Relaxed structures from a DFT study of F on O's site in a stack of amorphous HfO2 between W(110) electrodes with 6.2 more O per nm²

They can include metastable forms and reference structures, such as a clean host or a free molecule. Learned potentials proposed many of the starting structures, and made any amorphous part.

A periodic cell (Hf52O118W80), relaxed in HSE06:
250
Lattice="10.3903 0 0 -0.9665 10.9352 0 -1.0394 0.0606 28.8357" pbc="T T T"
W 7.851 2.576 0.044
W 7.682 5.377 0.019
W 5.144 6.028 0.007
W 2.491 6.706 0.018
W 7.125 10.826 0.042
W 0.116 2.039 0.086
W 5.14 3.361 0.054
W 2.51 4.055 0.105
W -0.117 4.823 0.36
W 1.573 0.32 2.207
W 9.319 1.002 2.243
W 3.992 2.363 2.204
W 6.431 4.405 2.237
W 6.18 7.139 2.184
W 3.532 7.858 2.195
W 0.856 8.529 2.159
W 8.587 9.197 2.189
W 5.943 9.879 2.165
W 3.252 10.592 2.157
W 6.643 1.679 2.252
W 1.352 3.022 2.274
W 9.061 3.716 2.297
W 3.76 5.094 2.251
W 1.114 5.817 2.293
W 8.809 6.515 2.251
W 5.434 0.673 4.434
W 4.961 6.154 4.443
W 7.378 8.2 4.442
W 4.703 8.889 4.401
W -0.596 10.236 4.444
W 2.771 1.343 4.478
W 0.123 2.035 4.504
W 7.849 2.722 4.48
W 5.186 3.408 4.473
W 2.538 4.089 4.477
W -0.134 4.765 4.483
W 7.603 5.446 4.463
W 2.305 6.836 4.472
W -0.363 7.508 4.466
W 2.053 9.565 4.463
W 7.132 10.922 4.46
W 5.933 9.886 6.643
W 9.336 0.978 6.678
W 6.645 1.713 6.67
W 3.985 2.386 6.69
W 6.417 4.415 6.714
W 3.772 5.093 6.696
W 1.041 5.785 6.666
W 6.163 7.155 6.653
W 3.525 7.873 6.653
W 0.825 8.56 6.673
W 8.589 9.174 6.685
W 3.262 10.576 6.708
W 1.583 0.309 6.784
W 1.336 3.052 6.771
W 9.067 3.743 6.769
W 8.832 6.455 6.755
W 2.22 6.861 8.588
W 7.12 10.883 8.726
W 5.512 0.715 8.752
W 2.583 4.177 8.849
W 4.953 6.142 8.839
W 7.335 8.126 8.843
W 7.997 2.641 8.913
W -0.325 7.374 8.943
W 4.767 8.798 8.905
W -0.564 10.123 8.911
W 0.218 1.994 9.011
W 5.299 3.337 9.012
W 7.494 5.407 9.004
W 2.094 9.64 9.004
W 3.104 1.468 9.061
W -0.074 4.644 9.183
O 3.245 5.93 10.174
O 7.973 9.689 10.153
O 5.485 10.424 10.166
O 8.391 4.131 10.328
O 8.192 6.959 10.268
O 0.646 0.592 10.417
O 3.569 3.202 10.369
O 5.794 4.929 10.356
O 3.424 8.739 10.509
O 0.409 3.181 10.641
O 0.158 6.212 10.742
O 3.117 0.104 10.783
O 8.473 1.53 11.009
Hf 1.839 7.531 11.376
Hf 6.843 2.762 11.575
Hf 4.02 4.854 11.823
O 0.083 8.488 11.868
Hf 3.874 10.404 11.853
Hf 6.976 10.463 11.857
Hf 0.536 10.48 12.003
Hf 9.09 7.091 12.133
O 6.268 0.951 12.178
Hf -0.202 2.205 12.336
O 5.413 9.189 12.494
O 8.902 10.925 12.538
O 2.406 6.093 12.625
O 2.366 9.122 12.729
O 1.668 1.464 12.834
O 5.512 3.67 12.751
O 7.869 8.659 12.807
O 8.297 2.997 13.11
O 4.979 6.115 13.105
O 7.641 6.077 13.232
O 3.143 3.864 13.392
O 0.19 3.875 13.489
O 4.101 0.312 13.651
O -0.192 6.299 13.689
Hf 6.153 7.664 13.721
O 7.713 0.045 14.189
O 0.293 9.773 14.166
Hf 3.064 1.984 14.262
Hf 8.817 4.868 14.32
Hf 1.595 5.116 14.255
O -0.474 1.339 14.524
Hf 8.725 10.113 14.515
Hf 5.194 4.619 14.657
Hf 2.245 9.653 14.771
Hf 7.968 2.033 14.931
O 4.509 8.606 14.886
O 7.004 3.862 15.08
O 7.332 8.66 15.265
O 4.62 2.702 15.367
O 1.854 3.177 15.491
O 3.447 5.442 15.528
O 5.877 6.513 15.544
O 2.262 0.637 15.746
Hf 5.46 10.194 15.713
O 9.312 3.212 15.922
O 2.252 8.027 15.994
O 8.508 5.816 16.098
O 0.845 5.477 16.191
O 6.765 1.239 16.345
Hf 0.532 1.748 16.342
O 3.496 10.552 16.268
O 8.829 10.806 16.443
Hf 4.189 7.236 16.712
Hf 7.418 7.409 17.009
Hf 2.53 4.319 17.227
O -0.99 8.083 17.233
Hf 5.248 2.273 17.307
O 5.884 9.12 17.258
O 4.916 4.247 17.455
Hf -0.967 4.636 17.478
Hf 0.988 7.413 17.519
Hf 3.077 0.107 17.795
O 3.257 2.215 17.767
O 0.631 3.252 17.785
O 2.824 6.266 17.837
O 0.924 9.473 17.817
O 5.731 6.611 18.057
O 0.965 0.848 18.22
O 7.819 3.514 18.253
Hf -1.141 9.929 18.296
O 5.201 0.493 18.54
O 0.2 5.77 18.593
O 8.045 5.989 18.654
O 4.044 8.577 18.733
O 8.296 0.233 18.832
Hf 6.297 4.849 18.888
O 7.622 8.575 18.867
O 2.313 4.167 19.279
Hf 5.752 9.769 19.318
O 5.797 2.81 19.458
O 1.498 7.643 19.546
Hf 7.947 2.017 19.693
Hf 1.55 2.281 19.736
O 2.866 0.511 19.815
O -0.567 2.475 20.148
Hf 1.316 5.628 20.233
O -0.789 9.743 20.291
Hf 4.69 1.286 20.441
Hf 7.919 7.185 20.373
Hf 3.132 8.205 20.454
O 6.69 5.513 20.808
O 4.081 10.072 20.825
O 6.839 0.796 20.887
O 6.282 8.461 20.93
O -0.577 6.666 21.02
O 3.251 2.585 21.106
O 3.077 6.245 21.134
O 0.962 4.129 21.53
O 1.021 1.385 21.676
O 7.794 3.089 21.658
O 1.87 9.2 21.742
Hf 0.201 10.233 21.869
Hf -0.542 2.998 22.231
O 4.857 1.201 22.547
O 7.762 7.069 22.603
O 4.013 8.116 22.66
Hf 7.113 4.918 22.839
Hf 6.914 1.42 22.906
Hf 3.473 10.128 22.866
Hf 2.499 2.289 22.986
Hf -0.528 6.826 23.037
Hf 6.025 8.141 22.968
O -1.245 4.852 23.124
O 8.927 1.307 23.193
Hf 3.336 6.1 23.158
O -0.726 8.973 23.184
O 2.649 0.185 23.303
O 5.686 10.172 23.32
O 5.418 6.101 23.355
O 1.43 6.76 23.525
O 3.016 4.19 23.622
O 6.337 3.267 23.676
O 0.62 2.564 23.924
O 3.676 10.18 24.922
O 6.803 1.21 25.089
Hf -0.747 1.414 25.089
O 3.067 2.064 25.057
O -0.817 7.054 25.087
O 6.029 8.171 25.055
O 0.827 0.155 25.167
O 7.258 5.327 25.175
O 1.143 8.984 25.249
O 7.833 10.408 25.211
O 3.389 6.4 25.282
Hf -0.915 9.204 25.301
Hf 1.873 10.976 25.425
O 8.718 3.166 25.501
O 0.977 4.978 25.604
Hf 5.763 10.171 25.642
Hf 6.546 3.171 25.741
Hf 2.831 4.013 25.731
O 4.85 4.344 25.75
Hf 1.458 7.036 25.765
Hf 5.501 6.312 25.955
Hf -1.14 5.09 26.178
O 0.073 6.67 27.309
O 2.815 0.179 27.45
O 7.228 4.095 27.414
O 4.755 7.65 27.447
O -0.641 9.135 27.421
O 4.586 10.428 27.447
O -0.044 1.015 27.462
O 5.215 2.301 27.522
O 2.443 2.978 27.519
O 2.13 8.272 27.508
O 7.013 9.691 27.5
O -0.3 3.823 27.677
W 6.468 8.039 28.748
W 4.448 0.649 28.774
W 1.72 1.341 28.77
W -1.242 7.514 28.766
W 3.737 8.835 28.759
W 1.089 9.544 28.769
W -1.665 10.34 28.752
